Relaxed structures: amorphous Mo55B40Si5

A learned potential made each cell by melting and quenching, and DFT then relaxed it at 0 K.

A cell of the glass, with its volume free (40 B, 55 Mo and 5 Si atoms), relaxed in r2SCAN:
100
Lattice="10.567 0 0 0 10.567 0 0 0 10.567" pbc="T T T"
Mo 4.744 3.571 0.054
Mo 7.978 6.724 0.26
B 9.134 4.775 0.467
Mo 2.909 5.98 0.518
B 0.901 10.154 0.481
Mo 7.56 9.727 0.797
B 0.849 6.771 0.999
Mo 9.914 8.427 0.99
Si 6.699 4.685 1.089
Mo 7 2.133 1.191
B 9.843 6.14 1.247
Mo 5.579 7.698 1.222
B 3.402 8.203 1.222
B 2.451 9.708 1.179
Mo 3.134 1.344 1.26
B 1.081 2.351 1.302
Mo 9.425 0.805 1.545
Si 5.558 0.281 1.618
Mo 0.746 4.565 1.606
B 4.929 5.481 1.577
Si 3.357 4.143 2.232
Mo 8.498 3.729 2.449
B 10.463 2.645 2.456
B 7.628 8.023 2.456
Mo 1.087 0.191 2.687
Mo 1.705 7.994 2.755
B 8.866 9.264 2.919
Mo 4.079 9.567 3.067
Mo 4.82 2.063 3.172
Mo 3.95 6.65 3.24
Mo 6.72 5.919 3.262
Mo 9.695 6.947 3.361
B 5.848 8.002 3.56
Mo 7.012 10.545 3.642
B 7.245 2.208 3.73
Mo 1.847 2.72 3.652
B 3.003 0.869 3.837
B 6.383 3.705 3.926
Si 10.283 4.346 3.921
Mo 9.675 1.545 4.217
B 2.25 9.843 4.274
Mo 1.821 5.446 4.406
Mo 4.292 4.322 4.702
B 5.65 9.093 4.848
B 0.832 7.335 4.89
Mo 7.807 8.161 4.873
Mo 10.529 9.344 4.859
B 3.591 2.198 5.202
B 7.729 1.393 5.274
Mo 8.24 3.748 5.274
B 7.706 5.985 5.282
Mo 4.309 0.117 5.563
Mo 2.795 8.219 5.554
B 8.691 10.565 5.567
B 6.384 4.79 5.699
Mo 5.439 6.82 5.657
Mo 5.872 2.392 5.847
B 2.401 3.312 5.757
Mo 1.809 0.804 5.854
Mo 0.238 3.135 5.96
B 3.345 5.941 6.002
Mo 9.944 5.963 5.981
B 1.676 6.479 6.272
B 10.194 0.539 6.421
Mo 6.667 10.354 6.629
B 6.738 8.126 6.929
B 7.038 3.736 7.238
Mo 8.946 9.142 7.293
Mo 8.478 1.809 7.475
Mo 5.027 4.703 7.527
Mo 7.682 6.056 7.538
B 0.651 10.061 7.494
Mo 3.507 2.52 7.588
Mo 1.699 4.676 7.57
Mo 0.501 7.71 7.635
B 2.197 9.093 7.735
Mo 4.508 9.095 7.654
Si 9.615 4.148 7.923
B 5.591 7.094 7.864
Mo 0.586 1.855 8.121
Mo 3.191 6.831 8.105
Mo 5.903 1.836 8.646
B 7.61 0.092 8.793
B 5.944 10.283 8.846
Mo 2.278 0.283 9.084
B 3.433 4.753 9.138
Mo 6.998 8.436 9.088
B 9.268 7.8 9.209
Mo 7.466 3.951 9.387
Mo 9.792 10.388 9.502
Mo 10.502 5.92 9.639
B 3.87 1.686 9.726
Mo 5.453 6.043 9.791
B 8.022 1.42 9.883
Mo 2.035 3.227 10.019
B 4.002 7.738 10.124
Mo 1.783 8.286 10.101
Mo 9.733 2.797 10.336
Mo 4.43 9.887 10.343
B 0.822 1.271 10.481

A cell of the glass, with its volume free (40 B, 55 Mo and 5 Si atoms), relaxed in r2SCAN:
100
Lattice="10.5655 0 0 0 10.5655 0 0 0 10.5655" pbc="T T T"
B 1.763 6.719 0.044
B 5.465 7.257 0.046
Mo 6.885 2.769 0.103
B 8.754 1.542 0.24
B 5.772 9.041 0.175
B 8.566 5.511 0.262
Mo 7.914 7.768 0.386
B 1.69 5.227 0.927
Mo 3.977 5.633 0.888
Mo 0.743 8.837 0.87
B 4.38 2.238 0.965
Mo 10.34 6.292 1.489
Mo 4.988 0.189 1.582
B 5.352 3.821 1.609
B 6.927 9.451 1.607
Mo 10.436 0.895 1.689
B 8.795 2.833 1.683
Mo 6.505 5.806 1.722
B 3.671 3.621 1.834
B 8.708 4.609 1.838
Mo 0.326 3.623 1.889
B 5.796 2.184 2.123
Mo 4.94 8.113 2.093
Si 2.758 9.771 2.103
Mo 7.69 0.984 2.19
Mo 2.342 7.278 2.165
Mo 2.405 1.803 2.474
Mo 9.086 9.115 2.523
B 7.094 7.895 2.61
B 4.236 6.133 3.119
Mo 7.03 3.715 3.189
Mo 2.298 4.838 3.175
Mo 8.6 6.543 3.465
B 5.691 1.06 3.6
B 0.399 1.853 3.633
B 9.523 0.756 3.65
B 0.031 5.23 3.656
Mo 4.516 2.978 3.895
Mo 0.879 9.979 3.932
Mo 6.59 9.608 4.011
Mo 9.339 3.448 4.13
Mo 6.024 6.665 4.425
B 2.347 3.16 4.533
Mo 3.375 7.743 4.502
B 9.636 8.461 4.519
Mo 3.647 10.506 4.488
Si 7.716 1.246 4.643
B 1.801 1.448 4.625
Mo 0.727 7.138 4.586
B 9.078 10.042 4.836
B 5.947 4.447 4.999
B 7.751 5.091 5.118
B 9.611 5.557 5.143
Mo 3.749 5.039 5.6
B 2.113 9.117 5.69
Mo 10.103 1.47 5.842
Mo 1.006 4.576 5.751
B 1.78 0.299 5.964
Mo 5.408 1.098 5.967
B 5.092 3.397 6.097
Mo 8.289 7.459 6.106
Mo 5.521 8.829 6.22
Mo 3.057 2.253 6.318
Mo 7.268 2.945 6.296
B 4.432 6.916 6.491
B 10.371 6.557 6.634
Mo 0.018 9.213 6.594
Mo 7.802 10.455 6.758
Mo 6.316 5.567 6.946
Mo 9.137 4.509 7.016
Mo 2.094 7.23 7.082
B 0.265 3.204 7.479
Mo 3.472 10.182 7.53
B 9.661 0.275 7.747
B 0.574 5.606 7.846
B 4.063 8.051 7.84
B 5.856 10.45 7.928
Mo 1.067 1.247 8.045
Mo 2.307 4.172 8.03
B 6.677 1.554 8.21
Mo 5 3.313 8.253
B 7.23 3.713 8.425
Si 8.703 8.82 8.461
B 3.109 1.959 8.6
Mo 8.962 2.203 8.559
Mo 8.529 6.33 8.611
Mo 6.242 8.216 8.632
Mo 4.105 5.979 8.688
Si 1.568 9.399 8.853
Mo 0.166 7.499 9.226
Mo 4.839 1.024 9.559
B 8.443 4.239 9.559
Mo 6.384 5.385 9.72
Mo 0.099 4.701 9.784
Mo 10.01 10.4 9.887
Mo 7.263 10.532 9.925
Mo 3.48 8.329 10.094
Si 0.295 2.269 10.292
Mo 2.591 3.328 10.442
Mo 2.328 0.571 10.506

A cell of the glass, with its volume free (40 B, 55 Mo and 5 Si atoms), relaxed in r2SCAN:
100
Lattice="10.6042 0 0 0 10.6042 0 0 0 10.6042" pbc="T T T"
B 7.751 6.89 0.242
Mo 3.428 5.83 0.385
Mo 6.291 5.318 0.509
B 3.867 10.03 0.567
Mo 8.698 8.782 0.695
Mo 5.654 8.187 0.848
Mo 1.058 7.546 0.885
B 7.051 10.008 1.134
Mo 9.379 3.142 1.167
B 2.306 9.425 1.158
Mo 9.311 5.998 1.378
B 3.237 7.841 1.353
Mo 5.467 0.701 1.531
B 7.017 2.555 1.506
Mo 0.094 10.577 1.538
Mo 4.674 3.225 1.642
Mo 2.643 0.909 1.848
B 0.679 2.096 1.876
Mo 2.049 3.744 1.908
B 0.874 5.503 1.85
B 7.24 6.976 2.029
B 4.741 5.322 2.34
B 10.08 8.053 2.258
Mo 8.274 0.677 2.553
Mo 7.081 4.619 2.843
Mo 3.953 9.158 2.922
B 0.328 6.748 3.022
B 10.023 1.967 3.118
Mo 2.837 6.461 3.056
B 9.422 9.35 3.085
B 8.477 2.861 3.194
Mo 6.751 9.213 3.206
Mo 1.358 8.973 3.34
B 4.079 1.802 3.406
Mo 10.003 4.514 3.638
B 5.038 0.263 3.803
Mo 6.45 2.067 3.81
Mo 5.594 6.815 3.884
Mo 8.62 7.088 3.874
B 3.167 0.407 4.114
Mo 1.421 2.077 4.124
Mo 4.297 3.98 4.13
Si 1.852 4.554 4.328
B 8.638 9.217 4.546
B 7.962 5.197 4.715
Mo 10.247 0.088 4.846
Si 3.143 7.983 5.09
Mo 0.794 6.658 5.208
B 7.272 8.478 5.268
Mo 8.996 2.394 5.355
B 0.874 8.864 5.469
B 0.243 3.65 5.559
Mo 5.125 9.397 5.591
Mo 4.566 1.526 5.684
Mo 6.407 4.069 5.741
Mo 7.671 0.034 5.835
Mo 3.532 5.682 6.13
Mo 2.141 0.282 6.211
B 0.516 1.961 6.221
B 6.75 1.958 6.177
Mo 6.738 6.638 6.26
Mo 9.279 5.243 6.384
Mo 2.32 3.336 6.462
Mo 9.396 8.22 6.468
B 4.432 3.639 6.71
B 0.399 9.73 6.824
B 6.817 8.813 7.001
Mo 1.774 8.025 7.401
B 5.636 2.583 7.476
Mo 4.586 7.581 7.5
B 7.399 4.987 7.613
Si 1.439 5.542 7.685
Mo 0.019 3.515 7.841
B 8.339 6.502 7.831
Si 3.849 10.037 7.848
Mo 10.047 0.799 7.888
B 1.456 1.755 7.887
Mo 7.842 2.783 7.937
Mo 6.189 0.374 7.961
Mo 3.661 1.899 8.363
Mo 5.391 4.762 8.407
B 0.034 9.269 8.47
Mo 8.337 9.578 8.584
Mo 6.823 7.551 9.019
Mo 9.846 7.237 9.245
B 1.673 6.757 9.396
Mo 8.437 4.904 9.522
B 1.14 8.417 9.466
B 9.425 2.745 9.577
Mo 1.909 10.52 9.583
B 4.945 6.667 9.675
Mo 3.359 8.265 9.756
Mo 5.842 2.584 9.913
B 10.088 10.342 9.964
Si 3.095 3.556 10.124
B 6.707 9.667 10.123
Mo 0.964 2.208 10.204
Mo 0.7 4.935 10.239
Mo 8.002 1.079 10.392
B 3.931 1.277 10.556

A cell of the glass, with its volume free (40 B, 55 Mo and 5 Si atoms), relaxed in r2SCAN:
100
Lattice="10.5468 0 0 0 10.5468 0 0 0 10.5468" pbc="T T T"
B 7.203 2.274 0.268
B 1.837 4.688 0.443
B 7.999 0.67 0.545
Si 7.492 7.081 0.515
Mo 3.413 6.43 0.551
Mo 5.131 2.886 0.832
B 0.314 8.674 0.835
Si 4.668 0.446 0.862
B 5.377 7.655 0.941
B 2.803 2.177 1.123
B 2.19 8.193 1.211
Mo 2.033 10.416 1.231
Mo 6.755 9.431 1.268
Mo 9.265 2.665 1.383
Mo 5.701 5.471 1.463
B 0.604 4.13 1.715
Mo 8.9 5.337 1.739
Mo 0.881 6.436 1.717
Mo 9.769 10.532 1.763
Si 7.165 3.698 2.115
Mo 9.064 8.038 2.17
Mo 4.049 8.926 2.271
Mo 2.975 4.236 2.391
B 0.963 8.648 2.544
Mo 7.204 1.275 2.597
B 6.049 7.612 2.612
Mo 0.987 2.142 2.746
B 5.519 10.435 2.911
Mo 3.88 1.41 2.952
B 9.373 1.46 3.466
Si 4.61 5.839 3.623
B 9.571 6.169 3.583
B 8.686 10.339 3.719
Mo 5.607 3.423 3.988
Mo 2.56 7.305 3.962
Mo 1.679 10.259 3.966
Mo 8.979 3.711 4.062
B 4.913 7.848 4.062
Mo 0.897 4.771 4.217
Mo 7.145 6.269 4.158
Mo 6.858 9.175 4.233
B 5.748 0.93 4.322
Mo 10.151 8.294 4.501
Si 2.593 2.621 4.613
Mo 4.087 9.853 4.777
Mo 7.711 1.704 5.246
B 4.484 1.698 5.268
Mo 0.163 1.795 5.405
B 7.255 4.251 5.522
Mo 3.381 4.859 5.575
B 5.658 5.143 5.58
B 0.819 6.859 5.666
B 8.027 7.725 5.72
Mo 9.349 5.83 5.757
B 0.553 10.183 5.841
Mo 8.872 10.008 5.999
B 10.484 3.91 6.126
B 2.509 6.664 6.129
B 1.659 3.534 6.199
Mo 4.845 7.553 6.284
Mo 1.935 8.658 6.543
Mo 5.837 0.195 6.586
Mo 2.828 1.018 6.674
Mo 5.668 3.139 6.818
B 3.887 9.498 7.002
B 9.134 1.382 7.149
B 4.892 5.351 7.206
Mo 7.09 5.956 7.171
Mo 8.644 3.617 7.363
Mo 9.752 7.782 7.427
Mo 0.985 5.489 7.503
B 7.295 1.696 7.631
Mo 7.209 8.707 7.556
Mo 3.231 3.708 7.946
Mo 0.658 2.627 7.965
Mo 0.285 0.023 8.088
B 8.276 0.073 8.08
B 5.158 9.055 8.169
B 4.294 0.032 8.303
B 9.113 5.681 8.309
Mo 3.232 6.533 8.301
B 2.584 9.974 8.338
B 8.028 7.098 8.935
B 6.699 2.76 9.006
Mo 8.835 1.832 9.349
Mo 5.158 4.528 9.273
Mo 5.713 7.164 9.333
Mo 6.233 0.524 9.398
Mo 1.455 8.28 9.441
Mo 3.11 1.473 9.468
B 1.837 3.483 9.614
B 1.508 6.008 9.84
Mo 7.69 4.57 9.945
Mo 8.767 9.287 9.883
Mo 10.378 4.356 9.96
Mo 9.885 6.864 10.117
Mo 3.926 9.054 10.052
B 0.276 10.111 10.285
Mo 0.732 1.732 10.53
B 3.278 3.753 10.493

A cell of the glass, with its volume free (40 B, 55 Mo and 5 Si atoms), relaxed in r2SCAN:
100
Lattice="10.5474 0 0 0 10.5474 0 0 0 10.5474" pbc="T T T"
Mo 2.071 5.543 0.005
Mo 6.217 8.413 0.095
Mo 9.154 5.863 0.355
Si 0.77 1.856 0.473
Mo 3.168 8.396 0.505
B 9.474 8.292 0.673
Mo 5.128 0.814 0.799
B 6.671 6.261 0.851
Mo 7.961 10.138 0.904
B 6.616 2.66 1.149
Mo 0.582 9.922 1.117
Mo 2.99 2.96 1.169
Mo 8.825 2.39 1.382
B 4.814 7.233 1.362
Mo 4.61 4.956 1.7
Mo 0.762 7.11 1.837
Mo 0.452 4.098 1.887
B 5.101 2.716 2.016
B 3.009 10.142 2.092
B 2.306 5.261 2.199
Mo 7.994 7.574 2.273
Mo 7.11 4.561 2.431
B 2.064 8.721 2.387
B 9.516 9.057 2.375
Mo 5.472 9.211 2.485
Si 9.484 5.815 2.951
Mo 6.824 1.62 3.126
Mo 0.871 1.719 3.133
Si 5.953 6.72 3.118
Mo 3.466 7.008 3.173
Mo 3.956 1.205 3.339
B 10.091 10.337 3.307
B 5.352 3.376 3.586
B 9.181 1.263 3.686
Mo 3.014 3.875 3.78
B 1.48 7.858 3.775
Mo 9.201 3.598 3.896
Mo 7.837 9.894 3.87
B 4.005 9.464 4.058
Mo 1.71 10.018 4.19
Mo 9.978 8.126 4.437
B 5.543 10.465 4.409
B 6.923 3.569 4.51
Mo 0.994 5.685 4.51
B 0.956 3.365 4.814
Mo 5.296 5.163 4.92
B 10.221 2.101 5.039
Mo 8.205 6.15 5.121
Mo 5.71 8.11 5.139
B 3.029 2.13 5.202
B 3.152 5.832 5.246
Mo 5.267 2.297 5.634
Mo 2.869 8.02 5.584
Mo 8.043 1.872 5.662
B 7.982 8.576 5.687
Mo 9.765 10.46 5.746
Mo 3.735 0.059 5.965
B 10.124 6.386 6.194
Mo 1.29 1.578 6.354
Mo 6.611 10.329 6.38
Mo 2.644 4.106 6.492
Mo 10.141 3.95 6.609
B 6.543 6.363 6.564
Si 1.222 9.432 6.719
Mo 7.131 4.164 6.781
B 4.762 8.849 6.998
B 3.409 2.086 7.059
Mo 4.38 6.492 7.187
B 9.821 1.718 7.387
B 6.651 1.963 7.436
Mo 1.453 6.415 7.361
Mo 9.446 8.372 7.372
B 8.337 2.56 7.768
B 2.594 0.761 7.988
Mo 6.782 8.141 7.955
Mo 4.919 3.659 8.136
Mo 8.744 5.955 8.099
Mo 4.863 0.812 8.307
B 6.424 5.744 8.281
Mo 3.025 9.003 8.316
Mo 8.299 0.292 8.371
B 3.171 5.115 8.581
Mo 0.477 0.255 8.741
Mo 1.957 2.923 8.889
Si 0.253 4.952 9.091
B 2.847 6.982 9.114
Mo 9.638 2.841 9.47
Mo 0.567 7.781 9.594
B 8.648 7.849 9.559
Mo 6.926 1.986 9.669
B 7.238 6.655 9.681
B 6.363 10.306 9.651
Mo 4.855 6.202 9.843
B 9.557 9.474 9.848
B 4.632 9.682 9.772
B 4.235 2.418 9.885
B 3.833 4.135 10.042
Mo 7.034 4.441 10.168
Mo 2.806 0.511 10.261
B 9.497 0.737 10.375

A cell of the glass, with its volume free (40 B, 55 Mo and 5 Si atoms), relaxed in r2SCAN:
100
Lattice="10.5593 0 0 0 10.5593 0 0 0 10.5593" pbc="T T T"
B 8.356 7.795 0.099
Mo 9.328 9.905 0.061
B 3.311 6.791 0.195
Mo 5.288 0.328 0.303
Mo 1.605 8.338 0.436
B 5.895 4.221 0.521
Mo 1.615 5.094 0.453
B 2.516 2.89 0.597
Mo 7.867 3.047 0.902
Si 7.538 0.363 1.278
Mo 0.287 2.22 1.293
Mo 9.95 6.89 1.261
Mo 2.665 0.61 1.422
Mo 6.768 6.63 1.424
Mo 4.297 8.581 1.414
B 0.504 0.067 1.469
Mo 4.057 5.055 1.512
B 6.42 9.068 1.518
Mo 4.73 2.54 1.716
B 2.861 6.948 1.787
Si 10.251 4.665 2.33
Si 0.114 8.929 2.559
Mo 8.233 8.555 2.75
B 8.518 6.113 2.817
Mo 2.148 3.251 2.915
Mo 9.28 0.368 3.026
B 6.03 8.203 3.037
Mo 5.836 0 3.135
Si 7.336 2.02 3.126
Mo 6.621 4.409 3.096
B 3.614 10.156 3.102
Mo 1.729 5.883 3.168
Mo 2.33 8.463 3.337
B 3.675 1.273 3.498
Mo 4.579 6.534 3.505
B 4.365 4.072 3.641
Mo 1.308 0.583 3.833
Mo 9.554 2.88 3.849
B 4.534 8.813 3.788
B 8.837 4.984 4.134
Mo 10.15 7.047 4.273
Mo 7.316 6.705 4.636
Mo 5.506 2.279 4.675
B 3.06 4.874 4.671
B 0.831 2.368 5.107
B 10.053 1.064 5.233
Mo 0.8 4.683 5.225
Mo 6.393 9.126 5.27
Mo 3.734 10.262 5.34
Mo 3.112 2.575 5.359
Mo 7.747 1.174 5.554
B 5.248 7.152 5.631
Si 1.449 9.09 5.6
Mo 9.539 9.343 5.613
Mo 5.1 4.947 5.658
B 9.246 5.616 5.724
Mo 2.976 7.086 5.651
Mo 7.532 4.059 5.875
B 8.776 7.192 6.365
Mo 9.769 2.867 6.581
B 1.382 3.069 6.723
B 4.694 8.408 6.659
Mo 1.368 0.816 6.798
B 7.775 9.882 6.898
Mo 0.543 7.06 6.954
Mo 2.773 4.762 7.07
B 3.7 1.018 7.154
Mo 6.586 6.767 7.372
B 7.691 2.416 7.541
Mo 5.324 2.682 7.487
B 2.861 2.554 7.621
B 0.404 9.418 7.567
Mo 5.607 10.324 7.657
Mo 9.392 0.633 7.871
B 5.032 5.042 7.897
Mo 9.202 5.299 7.898
Mo 2.828 9.248 8
B 4.931 8.132 8.351
Mo 9.048 8.182 8.363
B 7.748 9.942 8.6
B 8.944 2.913 8.731
B 0.914 5.169 8.699
Mo 2.529 6.682 8.75
Mo 0.895 2.909 8.912
B 0.83 8.341 8.859
Mo 6.93 4.233 9.028
Mo 3.458 1.396 9.435
B 7.533 6.652 9.439
Mo 7.351 1.329 9.522
B 0.303 6.737 9.476
Mo 3.875 3.985 9.55
Mo 1.043 0.108 9.661
Mo 5.255 6.33 9.808
B 3.918 8.236 9.768
B 9.166 6.476 9.878
Mo 6.557 8.749 9.9
B 9.645 1.869 9.975
B 5.618 2.611 10.159
B 3.278 9.825 10.228
Mo 9.691 4.387 10.363
